Relaxed structures from a DFT study of these cases:
- dimethylbis(methylcyclopentadienyl)hafnium adsorbed on AlN(0001), with NH2 on three in four of the top Al atoms and NH3 on the rest
- the reaction N-H* + Hf(MeCp)2Me2 → N-Hf(MeCp)2Me* + CH4 (with that N pulled off the surface in the product's settled form, so that the unit has no bond to the surface; Hf(MeCp)2Me2 = dimethylbis(methylcyclopentadienyl)hafnium) on AlN(0001), with NH2 on three in four of the top Al atoms and NH3 on the rest
- the reaction N-H* + Hf(MeCp)2Me2 → N-Hf(MeCp)Me2* + MeCpH (Hf(MeCp)2Me2 = dimethylbis(methylcyclopentadienyl)hafnium) on AlN(0001), with NH2 on three in four of the top Al atoms and NH3 on the rest

They can include metastable forms and reference structures, such as a clean host or a free molecule. Learned potentials proposed many of the starting structures, and made any amorphous part.

A slab (Al48C14H56HfN60), relaxed in r2SCAN+rVV10 with the first 57 atoms held:
179
Lattice="10.7517 0 0 -5.3759 9.3113 0 0 0 35" pbc="T T F"
H 1.787 0.009 6
H -0.886 1.552 6
H 1.786 3.095 6
H 7.163 3.113 6
H 4.49 4.656 6
H 1.787 6.216 6
H 7.163 6.199 6
H -0.885 7.759 6
H 1.787 9.303 6
N 7.169 0.002 7.022
N 4.48 1.552 7.023
N 9.854 1.552 7.022
N 1.793 3.106 7.022
N 7.169 3.103 7.022
N -0.896 4.656 7.023
N 4.478 4.656 7.022
N -3.583 6.209 7.023
N 1.793 6.206 7.022
N -0.897 7.76 7.023
N 4.48 7.759 7.023
N -3.583 9.31 7.023
Al 3.621 0.063 7.587
Al 0.896 1.552 7.617
Al 6.199 1.552 7.587
Al 3.62 3.04 7.587
Al -1.755 3.167 7.587
Al 0.823 4.656 7.587
Al 6.272 4.656 7.617
Al -1.755 6.144 7.587
Al 3.62 6.271 7.587
Al 0.896 7.76 7.617
Al 6.199 7.759 7.587
Al 3.621 9.248 7.587
N 3.584 0 9.482
N 8.96 0 9.482
N 0.896 1.552 9.482
N 6.272 1.552 9.482
N -1.792 3.104 9.482
N 3.584 3.104 9.482
N 0.896 4.656 9.482
N 6.272 4.656 9.482
N -1.792 6.208 9.482
N 3.584 6.208 9.482
N -4.48 7.759 9.482
N 0.896 7.759 9.482
Al 1.792 0 10.07
Al 7.168 0 10.07
Al -0.896 1.552 10.07
Al 4.48 1.552 10.07
Al 1.792 3.104 10.07
Al 7.168 3.104 10.07
Al -0.896 4.656 10.07
Al 4.48 4.656 10.07
Al -3.584 6.208 10.07
Al 1.792 6.208 10.07
Al -0.896 7.759 10.07
Al 4.48 7.759 10.07
N 1.79 0.007 11.946
N 7.163 6.202 11.945
N -0.888 7.757 11.945
N -0.894 1.549 11.951
N 4.481 1.555 11.958
N 1.787 3.104 11.95
N 7.169 3.109 11.952
N -0.894 4.654 11.958
N 4.483 4.652 11.951
N 1.794 6.213 11.952
N 4.477 7.758 11.958
N 1.788 9.309 11.952
Al -1.791 9.304 12.55
Al 8.953 0.003 12.568
Al 0.894 1.555 12.578
Al 6.279 1.556 12.568
Al 3.576 3.108 12.567
Al 8.96 3.098 12.567
Al 0.903 4.662 12.567
Al 6.271 4.654 12.583
Al -1.797 6.212 12.553
Al 3.585 6.199 12.569
Al -4.475 7.761 12.55
Al 0.899 7.759 12.584
N -1.804 6.212 14.428
N -4.472 7.765 14.424
N -1.787 9.299 14.423
N 0.895 1.556 14.455
N 6.278 1.564 14.452
N -1.783 3.097 14.451
N 3.565 3.1 14.453
N 0.902 4.674 14.452
N 6.27 4.654 14.463
N 3.596 6.192 14.454
N 0.899 7.758 14.464
N 3.572 9.308 14.452
Al 1.801 0.004 15.044
Al 4.477 1.545 14.965
Al -0.899 4.665 14.971
Al 4.488 7.758 14.971
Al 7.155 0.004 15.097
Al 9.857 1.539 15.087
Al 1.768 3.11 15.083
Al 7.179 3.113 15.092
Al 4.486 4.632 15.089
Al 1.808 6.223 15.09
Al 7.16 6.213 15.062
Al -0.896 7.751 15.064
N 1.854 0.084 16.904
N 7.008 0.053 16.938
N 9.89 1.39 16.931
N 4.419 1.468 16.894
N 1.581 3.152 16.928
N 7.298 3.221 16.936
N 4.537 4.445 16.934
N -0.936 4.747 16.903
N 7.058 6.237 16.928
N 1.941 6.349 16.931
N -0.864 7.637 16.925
N 4.571 7.744 16.902
H 0.99 0.548 17.188
H 5.198 0.88 17.219
H 3.516 1.029 17.157
H -1.832 4.35 17.215
H 7.069 5.267 17.243
H -0.871 5.751 17.176
H 5.402 7.188 17.187
H 4.675 8.71 17.233
H 4.51 2.415 17.272
H -0.156 4.195 17.27
H 3.703 7.347 17.273
H -0.039 8.13 17.263
H -3.582 8.481 17.34
H 7.162 0.911 17.445
H 9.061 1.09 17.424
H 7.949 2.625 17.426
H 1.802 4.013 17.409
H 3.683 4.19 17.41
H 2.594 5.748 17.414
H -2.874 6.641 17.368
H -1.629 8.102 17.398
H -0.37 2.098 17.46
H 1.881 2.37 17.494
H 6.439 3.313 17.464
H 5.05 5.096 17.514
H 1.128 6.487 17.515
H 1.959 8.575 17.48
H 2.945 0.171 19.003
H 0.359 0.515 19.307
H 6.522 7.251 19.438
H 2.765 2.776 19.822
C 3.425 0.076 19.967
H 4.506 2.986 20.014
C -5.194 9.147 20.129
H -1.694 7.181 20.197
C 5.978 7.792 20.201
C 3.603 2.603 20.501
C -1.579 8.175 20.605
C 3.755 1.153 20.821
C 10.234 0.133 21.321
H 3.435 3.195 21.401
C 5.551 7.256 21.438
H 6.616 5.389 21.467
H 9.802 1.086 21.583
H 4.864 5.241 21.588
C 5.722 5.845 21.897
C -1.015 8.504 21.858
Hf -3.473 9.08 21.904
C 4.319 0.596 21.997
C 4.869 8.289 22.13
H 1.146 2.536 22.157
H -0.65 7.806 22.595
H 4.641 1.157 22.862
C 1.454 1.751 22.857
H 5.797 5.784 22.982
H 4.445 8.202 23.119
H 2.312 2.137 23.416
H 0.628 1.626 23.567
H -2.848 6.896 23.666
C -3.2 7.924 23.806
H -4.127 7.869 24.385
H -2.451 8.427 24.43

A slab (Al48H36N60), relaxed in r2SCAN+rVV10 with the first 57 atoms held:
144
Lattice="10.7517 0 0 -5.3759 9.3113 0 0 0 35" pbc="T T F"
H 1.787 0.009 6
H -0.886 1.552 6
H 1.786 3.095 6
H 7.163 3.113 6
H 4.49 4.656 6
H 1.787 6.216 6
H 7.163 6.199 6
H -0.885 7.759 6
H 1.787 9.303 6
N 7.169 0.002 7.022
N 4.48 1.552 7.023
N 9.854 1.552 7.022
N 1.793 3.106 7.022
N 7.169 3.103 7.022
N -0.896 4.656 7.023
N 4.478 4.656 7.022
N -3.583 6.209 7.023
N 1.793 6.206 7.022
N -0.897 7.76 7.023
N 4.48 7.759 7.023
N -3.583 9.31 7.023
Al 3.621 0.063 7.587
Al 0.896 1.552 7.617
Al 6.199 1.552 7.587
Al 3.62 3.041 7.587
Al -1.755 3.167 7.587
Al 0.823 4.656 7.587
Al 6.272 4.656 7.617
Al -1.755 6.144 7.587
Al 3.62 6.271 7.587
Al 0.896 7.76 7.617
Al 6.199 7.759 7.587
Al 3.621 9.248 7.587
N 3.584 0 9.482
N 8.96 0 9.482
N 0.896 1.552 9.482
N 6.272 1.552 9.482
N -1.792 3.104 9.482
N 3.584 3.104 9.482
N 0.896 4.656 9.482
N 6.272 4.656 9.482
N -1.792 6.207 9.482
N 3.584 6.207 9.482
N -4.48 7.759 9.482
N 0.896 7.759 9.482
Al 1.792 0 10.07
Al 7.168 0 10.07
Al -0.896 1.552 10.07
Al 4.48 1.552 10.07
Al 1.792 3.104 10.07
Al 7.168 3.104 10.07
Al -0.896 4.656 10.07
Al 4.48 4.656 10.07
Al -3.584 6.207 10.07
Al 1.792 6.207 10.07
Al -0.896 7.759 10.07
Al 4.48 7.759 10.07
N 1.79 0.008 11.948
N 1.787 3.101 11.95
N 7.168 3.107 11.948
N -0.889 7.76 11.946
N 9.858 1.545 11.952
N 4.482 1.553 11.958
N -0.893 4.653 11.954
N 4.477 4.655 11.951
N 1.795 6.215 11.952
N 7.162 6.206 11.952
N 4.477 7.759 11.955
N 1.792 9.308 11.956
Al -1.789 6.211 12.538
Al 0.892 1.555 12.583
Al 6.28 1.552 12.566
Al 3.576 3.106 12.566
Al 8.962 3.093 12.562
Al 6.263 4.649 12.563
Al 0.907 4.661 12.561
Al 3.586 6.209 12.583
Al -4.486 7.771 12.557
Al 0.9 7.76 12.586
Al -1.794 9.307 12.554
Al 3.583 9.308 12.588
N 6.279 1.564 14.449
N -1.784 3.097 14.442
N 3.567 3.096 14.45
N 0.903 4.671 14.441
N 6.263 4.656 14.441
N -1.796 6.207 14.419
N -4.47 7.771 14.436
N -1.791 9.302 14.432
N 0.893 1.555 14.461
N 3.592 6.2 14.466
N 0.891 7.758 14.466
N 3.58 9.3 14.473
Al 7.164 6.21 14.946
Al 4.48 1.547 14.972
Al -0.891 4.654 14.954
Al 1.798 0.01 15.062
Al 7.16 0.003 15.099
Al 9.851 1.537 15.105
Al 1.769 3.109 15.081
Al 7.177 3.116 15.075
Al 4.475 4.639 15.081
Al 1.806 6.221 15.092
Al 4.491 7.749 15.093
Al -0.897 7.756 15.06
N 6.967 0.033 16.943
N 1.858 0.147 16.925
N 4.478 1.479 16.904
N 9.783 1.526 16.94
N 1.581 3.188 16.923
N 7.306 3.278 16.919
N 4.52 4.426 16.926
N -0.928 4.725 16.89
N 7.131 6.176 16.888
N 1.872 6.311 16.931
N -0.955 7.647 16.931
N 4.683 7.589 16.942
H 1.015 0.652 17.197
H 5.278 0.879 17.185
H 3.578 1.068 17.206
H -0.125 4.185 17.233
H -1.8 4.282 17.21
H 7.126 5.18 17.17
H -0.89 5.715 17.192
H 6.232 6.652 17.16
H 4.598 2.425 17.278
H 7.981 2.63 17.32
H 3.627 4.101 17.277
H -2.81 6.622 17.314
H -0.091 8.047 17.293
H -1.662 8.26 17.323
H 7.37 0.82 17.431
H 6.444 3.288 17.449
H 1.787 4.079 17.355
H 2.608 5.839 17.433
H 3.795 7.375 17.384
H 5.016 8.444 17.369
H 1.931 8.49 17.375
H 9.343 0.795 17.476
H -0.349 2.079 17.513
H 1.905 2.44 17.521
H 4.771 5.236 17.48
H 1.073 6.414 17.538
H -3.547 8.615 17.483

A slab (Al48C8H48HfN60), relaxed in r2SCAN+rVV10 with the first 57 atoms held:
165
Lattice="10.7517 0 0 -5.3759 9.3113 0 0 0 35" pbc="T T F"
H 1.787 0.009 6
H -0.886 1.552 6
H 1.786 3.095 6
H 7.163 3.113 6
H 4.49 4.656 6
H 1.787 6.216 6
H 7.163 6.199 6
H -0.885 7.759 6
H 1.787 9.303 6
N 7.169 0.002 7.022
N 4.48 1.552 7.023
N 9.854 1.552 7.022
N 1.793 3.106 7.022
N 7.169 3.103 7.022
N -0.896 4.656 7.023
N 4.478 4.656 7.022
N -3.583 6.209 7.023
N 1.793 6.206 7.022
N -0.897 7.76 7.023
N 4.48 7.759 7.023
N -3.583 9.31 7.023
Al 3.621 0.063 7.587
Al 0.896 1.552 7.617
Al 6.199 1.552 7.587
Al 3.62 3.041 7.587
Al -1.755 3.167 7.587
Al 0.823 4.656 7.587
Al 6.272 4.656 7.617
Al -1.755 6.144 7.587
Al 3.62 6.271 7.587
Al 0.896 7.76 7.617
Al 6.199 7.759 7.587
Al 3.621 9.248 7.587
N 3.584 0 9.482
N 8.96 0 9.482
N 0.896 1.552 9.482
N 6.272 1.552 9.482
N -1.792 3.104 9.482
N 3.584 3.104 9.482
N 0.896 4.656 9.482
N 6.272 4.656 9.482
N -1.792 6.207 9.482
N 3.584 6.207 9.482
N -4.48 7.759 9.482
N 0.896 7.759 9.482
Al 1.792 0 10.07
Al 7.168 0 10.07
Al -0.896 1.552 10.07
Al 4.48 1.552 10.07
Al 1.792 3.104 10.07
Al 7.168 3.104 10.07
Al -0.896 4.656 10.07
Al 4.48 4.656 10.07
Al -3.584 6.207 10.07
Al 1.792 6.207 10.07
Al -0.896 7.759 10.07
Al 4.48 7.759 10.07
N 1.791 3.103 11.948
N 7.161 6.206 11.948
N -0.893 7.754 11.945
N 1.787 0.001 11.953
N -0.893 1.544 11.953
N 4.479 1.556 11.954
N 7.169 3.107 11.952
N -0.897 4.656 11.956
N 4.483 4.658 11.953
N 1.794 6.214 11.95
N 4.479 7.761 11.957
N 1.795 9.308 11.953
Al -1.791 9.305 12.545
Al 6.278 1.549 12.558
Al 0.895 1.556 12.577
Al -1.787 3.094 12.56
Al 3.581 3.112 12.564
Al 0.902 4.66 12.557
Al 6.273 4.657 12.574
Al -1.803 6.21 12.56
Al 3.585 6.212 12.571
Al 0.896 7.762 12.576
Al 6.267 7.756 12.573
Al 3.584 9.306 12.591
N 6.27 1.553 14.437
N -1.777 3.09 14.441
N 0.898 4.666 14.433
N -1.817 6.206 14.445
N 0.888 7.764 14.449
N -1.783 9.306 14.415
N 0.904 1.562 14.452
N 3.583 3.118 14.455
N 6.274 4.653 14.453
N 3.588 6.208 14.453
N 6.273 7.752 14.46
N 3.583 9.298 14.483
Al 1.804 0.005 15.026
Al 4.476 1.553 14.965
Al 7.178 3.096 15.039
Al -0.895 4.656 14.967
Al -0.883 1.533 15.093
Al 1.782 3.117 15.081
Al 4.488 4.677 15.053
Al 1.794 6.223 15.059
Al 7.147 6.204 15.09
Al 4.491 7.741 15.098
Al -0.899 7.752 15.054
Al 1.779 9.31 15.099
N 1.903 0.098 16.871
N 6.958 0.059 16.944
N 4.408 1.438 16.904
N -0.827 1.474 16.936
N 7.397 3.139 16.87
N 1.661 3.191 16.924
N -0.866 4.736 16.906
N 4.66 4.727 16.939
N 1.858 6.322 16.876
N -0.915 7.638 16.917
N 7.109 6.089 17.004
N 4.508 7.663 17.002
H 3.513 0.928 17.123
H 8.239 2.607 17.09
H 7.275 5.076 17.137
H 1.071 0.614 17.157
H 5.231 0.874 17.193
H 5.422 4.096 17.159
H -0.032 4.236 17.236
H -0.846 5.741 17.178
H 3.51 7.551 17.212
H -1.702 4.292 17.289
H -0.091 8.104 17.289
H -1.685 8.159 17.322
H -3.589 8.513 17.327
H 4.73 8.616 17.285
H 7.301 0.865 17.445
H 4.404 2.314 17.412
H 1.89 4.072 17.366
H 3.853 4.314 17.397
H 2.588 5.928 17.447
H -2.797 6.517 17.376
H 1.855 8.529 17.439
H 9.249 1.018 17.53
H -0.258 2.121 17.466
H 1.954 2.433 17.524
H 1.048 6.439 17.466
H 6.74 2.935 17.609
Hf 5.418 6.27 18.644
H 0.447 0.15 19.009
H 5.531 3.34 19.12
H 2.87 4.803 19.093
H -2.668 7.988 19.155
H 7.128 3.997 19.488
C 6.054 4.22 19.528
C 3.344 5.706 19.501
H 2.574 6.487 19.5
C -4.778 8.575 19.604
C -3.594 7.8 19.675
H 3.187 8.984 19.918
C 5.031 8.043 20.511
H 5.793 4.222 20.592
H 3.515 5.467 20.556
C -3.809 6.777 20.621
C 3.693 8.629 20.82
H -3.106 6.006 20.896
C 5.639 6.93 21.132
H 3.042 7.903 21.305
H 9.176 0.174 21.492
H 5.167 6.284 21.856

A slab (Al48C8H48HfN60), relaxed in r2SCAN+rVV10 with the first 57 atoms held:
165
Lattice="10.7517 0 0 -5.3759 9.3113 0 0 0 35" pbc="T T F"
H 1.787 0.009 6
H -0.886 1.552 6
H 1.786 3.095 6
H 7.163 3.113 6
H 4.49 4.656 6
H 1.787 6.216 6
H 7.163 6.199 6
H -0.885 7.759 6
H 1.787 9.303 6
N 7.169 0.002 7.022
N 4.48 1.552 7.023
N 9.854 1.552 7.022
N 1.793 3.106 7.022
N 7.169 3.103 7.022
N -0.896 4.656 7.023
N 4.478 4.656 7.022
N -3.583 6.209 7.023
N 1.793 6.206 7.022
N -0.897 7.76 7.023
N 4.48 7.759 7.023
N -3.583 9.31 7.023
Al 3.621 0.063 7.587
Al 0.896 1.552 7.617
Al 6.199 1.552 7.587
Al 3.62 3.04 7.587
Al -1.755 3.167 7.587
Al 0.823 4.656 7.587
Al 6.272 4.656 7.617
Al -1.755 6.144 7.587
Al 3.62 6.271 7.587
Al 0.896 7.76 7.617
Al 6.199 7.759 7.587
Al 3.621 9.248 7.587
N 3.584 0 9.482
N 8.96 0 9.482
N 0.896 1.552 9.482
N 6.272 1.552 9.482
N -1.792 3.104 9.482
N 3.584 3.104 9.482
N 0.896 4.656 9.482
N 6.272 4.656 9.482
N -1.792 6.208 9.482
N 3.584 6.208 9.482
N -4.48 7.759 9.482
N 0.896 7.759 9.482
Al 1.792 0 10.07
Al 7.168 0 10.07
Al -0.896 1.552 10.07
Al 4.48 1.552 10.07
Al 1.792 3.104 10.07
Al 7.168 3.104 10.07
Al -0.896 4.656 10.07
Al 4.48 4.656 10.07
Al -3.584 6.208 10.07
Al 1.792 6.208 10.07
Al -0.896 7.759 10.07
Al 4.48 7.759 10.07
N 1.792 3.103 11.948
N 1.794 6.214 11.95
N 7.161 6.206 11.948
N -0.893 7.754 11.945
N 1.787 0.001 11.953
N -0.893 1.544 11.953
N 4.48 1.556 11.953
N 7.169 3.107 11.951
N -0.897 4.656 11.956
N 4.484 4.658 11.952
N 4.479 7.761 11.957
N 1.795 9.308 11.952
Al -1.791 9.305 12.545
Al 6.278 1.549 12.557
Al 0.896 1.556 12.577
Al -1.787 3.094 12.56
Al 3.581 3.112 12.564
Al 0.902 4.66 12.557
Al 6.273 4.657 12.573
Al -1.803 6.21 12.56
Al 3.585 6.212 12.571
Al 0.896 7.762 12.576
Al 6.267 7.756 12.573
Al 3.584 9.306 12.591
N 6.27 1.553 14.437
N -1.777 3.09 14.44
N 0.898 4.666 14.433
N -1.817 6.206 14.445
N 0.888 7.764 14.449
N -1.783 9.306 14.415
N 0.904 1.562 14.451
N 3.583 3.118 14.455
N 6.275 4.653 14.453
N 3.588 6.208 14.453
N 6.273 7.752 14.46
N 3.583 9.298 14.483
Al 1.804 0.005 15.026
Al 4.476 1.553 14.965
Al 7.178 3.096 15.039
Al -0.895 4.656 14.967
Al -0.883 1.533 15.093
Al 1.782 3.117 15.081
Al 4.488 4.677 15.052
Al 1.794 6.223 15.058
Al 7.147 6.205 15.09
Al 4.491 7.741 15.098
Al -0.899 7.752 15.054
Al 1.779 9.31 15.099
N 1.903 0.098 16.871
N 6.959 0.06 16.944
N 4.409 1.438 16.904
N -0.827 1.474 16.936
N 7.398 3.14 16.869
N 1.661 3.191 16.924
N -0.866 4.737 16.905
N 4.659 4.727 16.938
N 1.857 6.323 16.876
N -0.915 7.639 16.917
N 7.108 6.09 17.004
N 4.506 7.662 17.002
H 3.514 0.929 17.123
H 8.24 2.607 17.091
H 7.274 5.077 17.137
H 1.071 0.614 17.156
H 5.231 0.874 17.192
H 5.421 4.096 17.159
H -0.033 4.237 17.237
H -0.847 5.742 17.177
H 3.508 7.547 17.209
H -1.703 4.293 17.288
H -0.091 8.104 17.288
H -1.684 8.16 17.322
H -3.588 8.513 17.326
H 4.725 8.616 17.286
H 7.299 0.868 17.443
H 4.405 2.314 17.412
H 1.89 4.071 17.367
H 3.852 4.313 17.394
H 2.584 5.926 17.448
H -2.798 6.518 17.376
H 1.856 8.531 17.44
H 9.249 1.019 17.53
H -0.258 2.122 17.465
H 1.955 2.432 17.523
H 1.046 6.442 17.464
H 6.741 2.937 17.609
Hf 5.415 6.27 18.644
H 0.449 0.149 19.004
H 5.534 3.341 19.117
H 2.87 4.798 19.091
H -2.668 7.985 19.161
H 7.13 3.997 19.488
C 6.056 4.22 19.525
C 3.343 5.7 19.502
H 2.572 6.48 19.502
C -4.779 8.575 19.601
C -3.597 7.799 19.678
H 3.187 8.991 19.902
C 5.025 8.046 20.505
H 5.793 4.222 20.589
H 3.513 5.458 20.556
C -3.816 6.778 20.625
C 3.686 8.633 20.807
H -3.114 6.009 20.907
C 5.63 6.933 21.131
H 3.031 7.908 21.287
H 9.167 0.177 21.48
H 5.155 6.29 21.855

A slab (Al48C13H52HfN60), relaxed in r2SCAN+rVV10 with the first 57 atoms held:
174
Lattice="10.7517 0 0 -5.3759 9.3113 0 0 0 35" pbc="T T F"
H 1.787 0.009 6
H -0.886 1.552 6
H 1.786 3.095 6
H 7.163 3.113 6
H 4.49 4.656 6
H 1.787 6.216 6
H 7.163 6.199 6
H -0.885 7.759 6
H 1.787 9.303 6
N 7.169 0.002 7.022
N 4.48 1.552 7.023
N 9.854 1.552 7.022
N 1.793 3.106 7.022
N 7.169 3.103 7.022
N -0.896 4.656 7.023
N 4.478 4.656 7.022
N -3.583 6.209 7.023
N 1.793 6.206 7.022
N -0.897 7.76 7.023
N 4.48 7.759 7.023
N -3.583 9.31 7.023
Al 3.621 0.063 7.587
Al 0.896 1.552 7.617
Al 6.199 1.552 7.587
Al 3.62 3.04 7.587
Al -1.755 3.167 7.587
Al 0.823 4.656 7.587
Al 6.272 4.656 7.617
Al -1.755 6.144 7.587
Al 3.62 6.271 7.587
Al 0.896 7.76 7.617
Al 6.199 7.759 7.587
Al 3.621 9.248 7.587
N 3.584 0 9.482
N 8.96 0 9.482
N 0.896 1.552 9.482
N 6.272 1.552 9.482
N -1.792 3.104 9.482
N 3.584 3.104 9.482
N 0.896 4.656 9.482
N 6.272 4.656 9.482
N -1.792 6.208 9.482
N 3.584 6.208 9.482
N -4.48 7.759 9.482
N 0.896 7.759 9.482
Al 1.792 0 10.07
Al 7.168 0 10.07
Al -0.896 1.552 10.07
Al 4.48 1.552 10.07
Al 1.792 3.104 10.07
Al 7.168 3.104 10.07
Al -0.896 4.656 10.07
Al 4.48 4.656 10.07
Al -3.584 6.208 10.07
Al 1.792 6.208 10.07
Al -0.896 7.759 10.07
Al 4.48 7.759 10.07
N 1.792 0.006 11.935
N 4.484 4.654 11.941
N 1.787 9.309 11.949
N -0.901 1.558 11.956
N 4.484 1.551 11.952
N 1.782 3.111 11.954
N 7.18 3.106 11.957
N -0.895 4.655 11.957
N -3.578 6.202 11.954
N 1.787 6.208 11.957
N -0.893 7.748 11.954
N 4.474 7.761 11.951
Al 3.579 3.107 12.548
Al -4.476 7.764 12.536
Al -1.793 9.302 12.545
Al 8.951 0.006 12.564
Al 0.892 1.551 12.56
Al 6.281 1.556 12.565
Al -1.781 3.116 12.602
Al 6.271 4.65 12.567
Al 0.883 4.664 12.591
Al -1.784 6.194 12.589
Al 3.582 6.199 12.558
Al 0.897 7.761 12.581
N 8.945 0.002 14.448
N 0.895 1.542 14.423
N 6.276 1.565 14.45
N 3.575 3.098 14.421
N 6.264 4.646 14.433
N 3.594 6.195 14.437
N -4.479 7.771 14.402
N -1.794 9.3 14.418
N -1.766 3.125 14.51
N 0.88 4.676 14.491
N -1.784 6.185 14.489
N 0.898 7.769 14.458
Al 1.793 0 15.04
Al 4.472 1.546 14.955
Al 1.783 3.098 15.024
Al 7.141 6.208 15.012
Al 4.484 7.76 14.961
Al 7.154 0.011 15.091
Al -0.881 1.539 15.072
Al 7.174 3.119 15.086
Al 4.486 4.635 15.066
Al 1.808 6.232 15.076
Al -0.894 7.758 15.06
Al -0.879 4.662 15.189
N 1.828 0.053 16.909
N 6.997 0.062 16.941
N 9.902 1.389 16.916
N 4.39 1.507 16.893
N 1.745 3.163 16.85
N 7.24 3.234 16.925
N 4.474 4.421 16.905
N 6.965 6.244 16.852
N 1.909 6.398 16.92
N -0.904 7.734 16.925
N 4.517 7.713 16.895
H 6.953 5.269 17.145
H 0.963 0.526 17.185
H 5.188 0.953 17.225
H 3.502 1.052 17.178
H 4.453 2.474 17.239
H 0.925 3.654 17.19
H 3.533 4.163 17.202
H 5.364 7.161 17.156
H 3.638 7.266 17.21
H -0.077 8.243 17.239
H 9.025 1.102 17.329
H -1.957 4.508 17.339
N -0.965 4.807 17.343
H 2.22 5.53 17.335
H -0.998 5.856 17.301
H -2.931 6.607 17.251
H -1.681 8.283 17.281
H -3.649 8.44 17.316
H 4.599 8.662 17.266
H 7.173 0.932 17.424
H -0.527 2.204 17.42
H 1.804 2.286 17.35
H 6.363 3.322 17.426
H 1.018 6.61 17.355
H 7.905 2.692 17.452
H 4.828 5.144 17.517
H 1.989 8.596 17.476
H 2.115 4.174 18.629
H -2.579 7.302 18.853
H 6.807 4.986 19.158
H 1.252 1.546 19.269
H -1.008 1.939 19.389
H 8.106 2.607 19.539
C 1.657 4.367 19.584
Hf -0.836 4.755 19.705
C -2.538 6.628 19.687
H 1.668 6.593 19.762
C 9.129 2.665 19.925
C 7.49 5.431 19.863
H -0.632 8.542 20.096
C 1.417 5.631 20.187
C 1.424 1.882 20.292
H 2.457 1.622 20.542
C 1.227 3.352 20.461
C -1.738 6.863 20.827
H 0.767 1.313 20.951
H 9.092 2.329 20.966
C -0.955 8.116 21.048
C 7.832 4.915 21.133
C 0.864 5.386 21.46
H -1.58 8.863 21.546
C 0.7 3.994 21.61
H 7.455 4.005 21.569
C -1.992 5.794 21.729
H -0.073 7.971 21.671
H 0.596 6.13 22.189
H 0.267 3.493 22.464
H -1.559 5.672 22.71
